Relaxed point defects in ScAl2 (Fd-3m)

Each is one defect in a periodic cell, named by the atoms that it adds and removes. Nearby atoms may have rearranged, and its site needn't be the most stable one. Unless it was free, the lattice is the bulk crystal's, which may come from another functional.

One Sc vacancy (Al32Sc15), relaxed in r2SCAN:
47
Lattice="7.5563 -7.5563 0 7.5563 0 -7.5563 -15.1127 15.1127 15.1127" pbc="T T T"
Al 11.346 -5.662 -5.662
Al 9.451 -3.767 -5.662
Al 9.451 -5.662 -3.767
Al 7.537 -0.02 -3.744
Sc 8.5 -2.834 -2.834
Sc 4.723 0.944 -2.834
Sc 6.62 -0.936 -0.936
Sc 2.784 2.784 -0.894
Al 7.537 -3.744 -0.02
Al 3.812 -0.02 -0.02
Al 5.656 1.895 -0.006
Al 1.895 5.656 -0.006
Sc 4.723 -2.834 0.944
Al 5.656 -0.006 1.895
Al 3.812 1.909 1.909
Al 1.909 3.812 1.909
Al -0.006 5.656 1.895
Sc 2.784 -0.894 2.784
Sc -0.894 2.784 2.784
Al 1.909 1.909 3.812
Al -3.777 3.779 3.779
Al -1.89 5.666 3.779
Al -0.006 7.551 3.79
Sc 0.945 4.723 4.723
Sc -2.834 8.502 4.723
Al 1.895 -0.006 5.656
Al -0.006 1.895 5.656
Al -1.89 3.779 5.666
Al -3.777 5.666 5.666
Sc -4.731 10.382 6.62
Sc -0.894 6.662 6.662
Al -1.923 9.465 7.537
Al -5.648 13.19 7.537
Al -0.006 3.79 7.551
Al -3.767 7.551 7.551
Sc -2.834 4.723 8.502
Sc -6.612 8.501 8.501
Al -1.923 7.537 9.465
Al -7.576 13.19 9.465
Sc -4.731 6.62 10.382
Sc -8.493 10.382 10.382
Al -11.329 11.34 11.34
Al -9.45 13.219 11.34
Al -5.648 7.537 13.19
Al -7.576 9.465 13.19
Al -9.45 11.34 13.219
Al -11.329 13.219 13.219

One Al vacancy (Al31Sc16), relaxed in r2SCAN:
47
Lattice="7.5563 -7.5563 0 7.5563 0 -7.5563 -15.1127 15.1127 15.1127" pbc="T T T"
Al 11.341 -5.664 -5.664
Al 9.449 -3.772 -5.664
Al 9.449 -5.664 -3.772
Sc 8.499 -2.842 -2.842
Sc 4.714 0.943 -2.842
Sc 6.619 -0.938 -0.938
Sc 2.842 2.842 -0.943
Al 3.778 0 0
Al 0 3.778 0
Sc 4.714 -2.842 0.943
Sc 0.938 0.938 0.938
Al 3.803 1.94 1.94
Al 1.94 3.803 1.94
Al 0.002 5.668 1.888
Al -1.888 7.559 1.888
Sc 2.842 -0.943 2.842
Sc -0.943 2.842 2.842
Al 0 0 3.778
Al 1.94 1.94 3.803
Al -3.778 3.778 3.778
Al -1.893 5.664 3.772
Sc 0.889 4.741 4.741
Sc -2.816 8.446 4.741
Al 0.002 1.888 5.668
Al -1.893 3.772 5.664
Al -3.784 5.664 5.664
Al -5.668 7.559 5.668
Sc -0.941 6.615 6.615
Sc -4.741 10.372 6.667
Al -1.888 1.888 7.559
Al -5.668 5.668 7.559
Al -3.778 7.556 7.556
Al -7.556 11.334 7.556
Sc -2.816 4.741 8.446
Sc -6.615 8.498 8.498
Al -7.559 13.225 9.444
Al -9.444 15.11 9.444
Sc -4.741 6.667 10.372
Sc -8.446 10.372 10.372
Al -7.556 7.556 11.334
Al -9.496 13.173 11.31
Al -7.559 9.444 13.225
Al -9.496 11.31 13.173
Al -11.359 13.173 13.173
Al -13.225 15.11 13.225
Al -9.444 9.444 15.11
Al -13.225 13.225 15.11
